Relaxed point defects in HfZr4N (C2/c)

Each is one defect in a periodic cell, named by the atoms that it adds and removes. Nearby atoms may have rearranged, and its site needn't be the most stable one. Unless it was free, the lattice is the bulk crystal's, which may come from another functional.

One interstitial N atom (Hf12N13Zr48), relaxed in r2SCAN with the lattice free:
73
Lattice="5.6221 8.4705 5.9561 -5.6158 8.462 -5.95 -14.2692 -0.0054 -0.0302" pbc="T T T"
Zr -17.219 8.043 -5.039
Hf -6.009 8.906 -4.459
Zr -9.036 8.034 -3.928
Zr -16.14 10.859 -3.944
Zr -4.845 6.128 -3.279
Zr -11.977 8.957 -3.289
Zr -4.831 11.819 -3.332
N -17.07 7.042 -3.011
N -9.936 9.864 -2.987
Zr -7.901 5.138 -2.7
Zr -15.037 7.978 -2.718
Zr -7.895 10.78 -2.698
Zr -10.852 6.054 -2.053
Zr -10.843 11.697 -2.052
Zr -3.718 3.236 -2.041
Zr -3.727 8.876 -2.047
Hf -6.75 2.341 -1.502
Hf -13.864 5.152 -1.477
Hf -6.76 7.969 -1.49
Hf -13.879 10.817 -1.51
Hf -6.741 13.626 -1.507
Zr -9.782 3.236 -0.966
Zr -2.68 6.058 -0.954
Zr -9.793 8.872 -0.96
Zr -9.79 14.526 -0.96
Zr -2.664 11.704 -0.946
Zr -12.723 2.379 -0.295
Zr -5.61 5.14 -0.301
Zr -12.726 7.984 -0.32
Zr -5.613 10.784 -0.302
Zr -12.728 13.605 -0.319
Zr -5.599 16.439 -0.302
N -10.701 1.406 -0.028
N -3.573 4.221 -0.013
N -10.693 7.037 -0.017
N -3.573 9.872 -0.02
N -10.689 12.689 -0.022
N -3.56 15.518 0.001
Zr -8.662 0.487 0.263
Zr -1.509 3.367 0.297
Zr -8.662 6.127 0.27
Zr -1.532 8.96 0.282
Zr -8.649 11.779 0.26
Zr -1.519 14.603 0.291
N -13.712 4.25 0.551
Zr -4.468 2.396 0.931
Zr -11.671 5.203 0.89
Zr -4.477 8.046 0.934
Zr -11.603 10.864 0.917
Zr -4.467 13.689 0.939
Hf -7.502 3.283 1.473
Hf -0.382 6.075 1.491
Hf -7.509 8.923 1.466
Hf -0.381 11.754 1.486
Hf -7.507 14.579 1.47
Zr -3.42 5.225 2.021
Zr -10.55 8.041 2.009
Zr -3.419 10.865 2.016
Zr -10.537 13.686 2.002
Zr -6.362 6.141 2.67
Zr 0.778 8.956 2.687
Zr -6.358 11.774 2.67
N -11.451 4.233 2.937
N -11.453 9.873 2.95
N -4.324 7.057 2.963
N -4.321 12.692 2.962
Zr -9.412 5.14 3.238
Zr -9.409 10.778 3.228
Zr -2.287 7.977 3.25
Zr 1.898 6.066 3.927
Zr -5.235 8.887 3.899
Hf -8.267 7.994 4.437
Zr 2.966 8.886 5.014
